Relaxed surfaces of CmC2 (Cmcm)

Miller indices refer to the conventional cell with roughly a = 3.7 Å, b = 8.6 Å, c = 4.7 Å. A slab's termination, or an adsorbate's site, needn't be the most stable one. Unless it was free, the lattice is the bulk crystal's, which may come from another functional.

A (111) slab (C32Cm16), relaxed in r2SCAN:
48
Lattice="4.638 0 0 -1.4897 11.8877 0 0 0 25.6033" pbc="T T F"
C 4.274 1.074 8.09
C 1.21 7.018 8.09
Cm 1.093 4.623 8.304
Cm 2.667 10.566 8.304
C 4.267 2.402 8.471
C 1.203 8.346 8.471
C 3.264 3.412 8.697
C 0.2 9.356 8.697
Cm 1.942 1.215 8.888
Cm 3.516 7.159 8.888
C 3.295 4.63 9.517
C 0.231 10.573 9.517
C -0.278 5.076 10.441
C 1.296 11.02 10.441
Cm 4.19 2.519 11.098
Cm 1.126 8.463 11.098
C 2.789 0.324 11.328
C -0.275 6.268 11.328
C 1.74 1.345 11.471
C 3.315 7.289 11.471
Cm 1.933 5.068 11.673
Cm -1.131 11.012 11.673
C 1.734 2.552 12.355
C 3.308 8.496 12.355
C 2.813 3.032 13.248
C -0.251 8.976 13.248
Cm 2.614 0.517 13.93
Cm -0.45 6.46 13.93
C 2.806 4.239 14.132
C -0.258 10.183 14.132
C 1.758 5.26 14.275
C -1.306 11.204 14.275
Cm 0.357 3.066 14.506
Cm 1.931 9.01 14.506
C 0.186 0.508 15.162
C 1.76 6.452 15.162
C 1.252 0.955 16.086
C 2.826 6.899 16.086
Cm 2.605 4.37 16.716
Cm -0.459 10.313 16.716
C 1.283 2.173 16.907
C 2.857 8.116 16.907
C 0.279 3.182 17.132
C 1.853 9.126 17.132
Cm 3.453 0.962 17.299
Cm 0.389 6.906 17.299
C 0.273 4.51 17.513
C 1.847 10.454 17.513

A (110) slab (C24Cm12), relaxed in r2SCAN:
36
Lattice="4.638 0 0 -0.0023 9.6322 0 0 0 24.6727" pbc="T T F"
Cm 1.089 1.202 7.76
Cm 1.088 6.018 7.759
C 3.291 0.461 8.671
C 3.295 1.946 8.661
C 3.29 5.277 8.672
C 3.294 6.762 8.662
C 4.371 2.87 9.022
C 4.37 4.356 9.024
C 4.37 7.686 9.022
C 4.369 9.172 9.024
Cm 1.962 3.6 10.052
Cm 1.96 8.416 10.052
Cm 4.179 1.211 11.124
Cm 4.178 6.027 11.124
C 1.745 0.457 12.114
C 1.744 1.946 12.112
C 1.744 5.273 12.114
C 1.743 6.762 12.112
C 2.805 2.869 12.561
C 2.804 4.358 12.559
C 2.804 7.685 12.561
C 2.803 9.174 12.559
Cm 0.37 3.604 13.548
Cm 0.369 8.42 13.548
Cm 2.587 1.215 14.621
Cm 2.586 6.031 14.621
C 0.179 0.459 15.649
C 0.178 5.275 15.649
C 0.178 1.945 15.651
C 0.177 6.761 15.651
C 1.254 2.869 16.011
C 1.258 4.354 16.001
C 1.253 7.686 16.011
C 1.257 9.17 16.001
Cm 3.46 3.613 16.913
Cm 3.459 8.429 16.913

A (010) slab (C24Cm12), relaxed in r2SCAN:
36
Lattice="3.8226 0 0 0 9.6322 0 0 0 26.1572" pbc="T T F"
Cm 0 1.222 7.71
Cm 0 6.038 7.71
C 1.911 2.884 8.229
C 1.911 4.364 8.231
C 1.911 7.7 8.229
C 1.911 9.18 8.231
C 1.911 0.458 9.425
C 1.911 1.965 9.424
C 1.911 5.274 9.425
C 1.911 6.781 9.424
Cm 0 3.61 10.086
Cm 0 8.426 10.086
Cm 1.911 1.217 11.84
Cm 1.911 6.034 11.84
C 0 2.873 12.502
C 0 4.361 12.503
C 0 7.689 12.502
C 0 9.177 12.503
C 0 0.461 13.654
C 0 1.95 13.655
C 0 5.278 13.654
C 0 6.766 13.655
Cm 1.911 3.605 14.317
Cm 1.911 8.421 14.317
Cm 0 1.213 16.071
Cm 0 6.029 16.071
C 1.911 2.858 16.733
C 1.911 4.365 16.733
C 1.911 7.674 16.733
C 1.911 9.181 16.733
C 1.911 0.458 17.926
C 1.911 1.939 17.928
C 1.911 5.275 17.926
C 1.911 6.755 17.928
Cm 0 3.6 18.447
Cm 0 8.417 18.447

A (041) slab (C24Cm12, net moment 0.7 μB), relaxed in r2SCAN:
36
Lattice="3.8226 0 0 1.9113 10.5194 0 0 0 25.602" pbc="T T F"
Cm 1.912 5.26 7.689
C 3.822 1.117 7.943
C 3.823 2.413 7.948
C 3.823 3.774 7.921
C 1.911 10.248 8.192
Cm 3.822 8.538 8.29
C 1.911 7.137 9.495
Cm 1.911 1.138 9.553
C 1.911 9.819 9.646
C 1.911 5.789 10.124
C 1.911 8.437 10.192
Cm 3.822 4.08 10.387
C 1.912 2.748 11.504
Cm 3.823 7.203 11.511
C 1.911 5.426 11.58
C 1.911 1.381 12.09
Cm 1.911 10.131 12.116
C 1.911 4.049 12.199
C 3.823 8.854 13.403
C 1.911 1.003 13.512
Cm 3.823 2.772 13.486
C 3.823 7.477 14.022
Cm 1.911 5.7 14.091
C 3.822 10.155 14.098
Cm 1.911 8.823 15.215
C 3.823 4.466 15.41
C 3.822 7.115 15.478
Cm 1.911 1.246 16.049
C 3.823 3.084 15.956
C 3.823 5.767 16.107
Cm 1.912 4.365 17.312
C 3.822 2.656 17.41
C 3.823 1.267 17.659
C 1.911 9.13 17.681
C 1.911 10.49 17.654
Cm 3.822 7.643 17.913

A (221) slab (C32Cm16, net moment 0.1 μB), relaxed in r2SCAN:
48
Lattice="4.638 0 0 1.573 10.2429 0 0 0 28.1991" pbc="T T F"
Cm 1.037 0.963 7.777
C 1.224 7.816 8.434
C 5.876 9.215 8.36
C 4.816 10.218 8.351
C 3.259 1.373 8.831
Cm 3.517 8.145 9.134
Cm 1.128 5.541 9.282
C 4.333 2.067 9.529
C 3.308 4.442 9.958
C 4.351 3.444 10.079
C 3.302 5.839 10.459
Cm 1.936 2.415 10.717
Cm 5.752 9.996 10.893
C 4.362 6.557 11.201
C 3.318 8.977 11.576
C 4.356 7.944 11.733
C 1.738 0.14 12.087
Cm 1.934 6.903 12.387
Cm 4.183 4.313 12.531
C 2.797 0.843 12.833
C 1.745 3.26 13.22
C 2.801 2.246 13.338
C 1.751 4.667 13.71
Cm 0.361 1.192 14.021
Cm 4.186 8.841 14.178
C 2.796 5.367 14.489
C 1.745 7.787 14.861
C 2.801 6.774 14.979
C 1.749 9.191 15.366
Cm 5.001 5.721 15.668
Cm 2.613 3.131 15.812
C 2.809 9.893 16.112
C 4.829 2.09 16.466
C 1.229 1.056 16.623
C 4.822 3.476 16.998
Cm 3.432 0.037 17.306
Cm 2.611 7.619 17.482
C 1.244 4.194 17.741
C 4.834 6.589 18.12
C 1.239 5.591 18.241
C 4.851 7.966 18.67
Cm 3.419 4.493 18.917
Cm 1.03 1.888 19.066
C 5.926 8.661 19.368
C 3.309 0.818 19.839
C 3.322 2.217 19.765
C 5.942 10.058 19.848
Cm 3.509 9.071 20.422

A (131) slab (C48Cm24), relaxed in r2SCAN:
72
Lattice="7.1228 0 0 -0.97 10.6476 0 0 0 26.3166" pbc="T T F"
Cm 0.226 1.828 7.617
Cm 3.303 7.152 7.617
C 1.978 3.633 7.986
C 5.054 8.956 7.986
C 2.355 1.052 8.122
C 5.432 6.375 8.122
C 2.686 2.41 8.196
C 5.762 7.734 8.197
Cm 4.679 4.122 8.462
C 2.158 4.981 8.46
Cm 0.632 9.446 8.462
C 5.235 10.305 8.461
Cm 4.251 0.745 9.603
Cm 0.205 6.069 9.603
C 6.885 0.008 9.729
C 2.839 5.332 9.729
C 6.207 2.547 9.829
C 2.161 7.871 9.829
C 6.889 1.342 10.334
C 2.842 6.666 10.334
Cm 1.681 3.084 10.512
C 6.162 3.894 10.47
Cm 4.757 8.407 10.512
C 2.115 9.218 10.47
C -0.242 4.339 11.696
C 2.834 9.663 11.696
Cm 4.297 5.131 11.763
Cm 0.251 10.454 11.763
C 3.152 1.593 11.881
C 6.228 6.917 11.881
C 3.829 0.367 12.324
C -0.218 5.691 12.324
Cm 5.746 2.127 12.516
C 3.138 2.937 12.539
Cm 1.7 7.451 12.516
C 6.214 8.261 12.539
C 3.811 3.369 13.778
Cm 1.203 4.179 13.8
C -0.235 8.693 13.778
Cm 4.279 9.503 13.8
C 0.044 0.616 13.993
C 3.12 5.939 13.993
C 3.797 4.713 14.435
C -0.249 10.037 14.435
Cm 2.652 1.176 14.553
C 0.068 1.967 14.62
Cm 5.728 6.5 14.553
C 3.145 7.291 14.62
C 0.787 2.412 15.847
Cm 5.268 3.223 15.804
C 3.864 7.736 15.847
Cm 1.221 8.547 15.804
C 0.06 4.964 15.983
C 3.137 10.288 15.983
C 0.742 3.759 16.488
C 3.818 9.083 16.488
C 4.11 0.974 16.587
C 0.064 6.298 16.587
Cm 6.744 0.237 16.713
Cm 2.698 5.561 16.713
C 4.791 1.325 17.856
Cm 2.27 2.184 17.854
C 0.744 6.649 17.856
Cm 5.347 7.508 17.854
C 4.263 3.896 18.12
C 0.217 9.22 18.12
C 4.594 5.255 18.195
C 0.547 10.578 18.195
C 4.971 2.674 18.331
C 0.925 7.997 18.331
Cm -0.4 4.478 18.7
Cm 2.676 9.802 18.7

A (130) slab (C40Cm20), relaxed in r2SCAN:
60
Lattice="7.1228 0 0 -0.0015 9.6322 0 0 0 25.2406" pbc="T T F"
C 2.093 0.495 7.807
C 2.09 1.896 7.802
C 2.093 5.311 7.807
C 2.089 6.713 7.802
Cm 4.633 1.231 7.948
Cm 4.632 6.047 7.948
Cm 0.385 3.591 8.157
Cm 0.384 8.407 8.157
C 2.851 2.885 8.581
C 2.846 4.333 8.586
C 2.85 7.701 8.581
C 2.845 9.149 8.586
C 6.162 0.464 9.841
C 6.163 1.942 9.843
C 6.161 5.28 9.841
C 6.162 6.758 9.843
Cm 1.664 1.206 10.281
Cm 1.663 6.022 10.281
Cm 4.309 3.606 10.526
Cm 4.309 8.422 10.526
C 6.887 4.36 10.747
C 6.886 9.176 10.747
C 6.887 2.869 10.753
C 6.887 7.685 10.753
C 3.127 0.456 12.166
C 3.129 1.946 12.163
C 3.126 5.272 12.166
C 3.128 6.762 12.163
Cm 5.753 1.21 12.482
Cm 5.752 6.026 12.482
Cm 1.197 3.603 12.758
Cm 1.197 8.419 12.758
C 3.821 2.867 13.078
C 3.824 4.357 13.075
C 3.821 7.683 13.078
C 3.823 9.173 13.075
C 0.064 0.453 14.493
C 0.063 1.944 14.488
C 0.063 5.269 14.493
C 0.062 6.76 14.488
Cm 2.641 1.206 14.715
Cm 2.64 6.023 14.715
Cm 5.287 3.607 14.959
Cm 5.286 8.423 14.959
C 0.788 2.87 15.397
C 0.789 4.349 15.4
C 0.787 7.686 15.397
C 0.788 9.165 15.4
C 4.105 0.48 16.655
C 4.1 1.928 16.659
C 4.104 5.296 16.655
C 4.099 6.744 16.659
Cm 6.565 1.222 17.083
Cm 6.564 6.038 17.083
Cm 2.317 3.582 17.292
Cm 2.317 8.398 17.292
C 4.861 2.916 17.439
C 4.857 4.318 17.434
C 4.86 7.732 17.439
C 4.856 9.134 17.434

A (223) slab (C40Cm20, net moment 0.1 μB), relaxed in r2SCAN:
60
Lattice="4.638 0 0 0.0855 14.2119 0 0 0 26.2118" pbc="T T F"
Cm 1.901 0.129 7.776
C 4.409 1.422 7.83
Cm 1.134 3.611 7.919
C 3.363 2.345 8.08
C 1.229 6.081 8.13
C 1.806 11.868 8.165
C 1.202 7.31 8.75
Cm 3.534 6.064 8.934
Cm 2.624 9.562 8.911
C 3.296 3.441 9.103
C 2.796 12.109 9.09
C 0.186 8.25 9.186
C 4.383 3.752 10.081
Cm 0.365 11.901 10.091
C 2.954 13.236 10.065
C 0.221 9.303 10.207
Cm 4.222 1.15 10.264
C 1.877 14.194 10.342
C 4.382 4.759 11.18
C 1.302 9.585 11.173
Cm 1.947 3.529 11.303
Cm 1.13 6.954 11.376
C 1.761 0.953 11.461
C 3.331 5.727 11.514
C 1.318 10.586 12.283
Cm 3.499 9.337 12.404
C 2.799 1.201 12.476
Cm 2.688 12.79 12.541
C 3.31 6.731 12.621
C 0.252 11.529 12.665
C 2.805 2.233 13.547
C 4.385 7.031 13.59
Cm 0.369 0.971 13.671
C 0.257 12.561 13.736
Cm 4.196 4.425 13.808
C 1.739 3.175 13.929
C 4.364 8.035 14.698
Cm 1.926 6.808 14.836
C 1.296 12.809 14.751
Cm 1.11 10.233 14.909
C 1.755 4.177 15.039
C 3.313 9.003 15.032
Cm 3.473 12.612 15.948
C 1.266 13.78 15.87
C 2.836 4.459 16.005
C 0.103 0.526 16.147
Cm 2.692 1.861 16.121
C 3.312 10.01 16.13
C 2.871 5.512 17.026
C 0.26 1.653 17.122
C 4.399 10.321 17.109
Cm 0.433 4.2 17.301
Cm 4.161 7.698 17.278
C 1.855 6.452 17.462
C 1.251 1.894 18.047
C 1.828 7.681 18.082
C 4.332 11.417 18.132
Cm 1.923 10.151 18.293
C 3.286 12.34 18.382
Cm 1.156 13.633 18.436
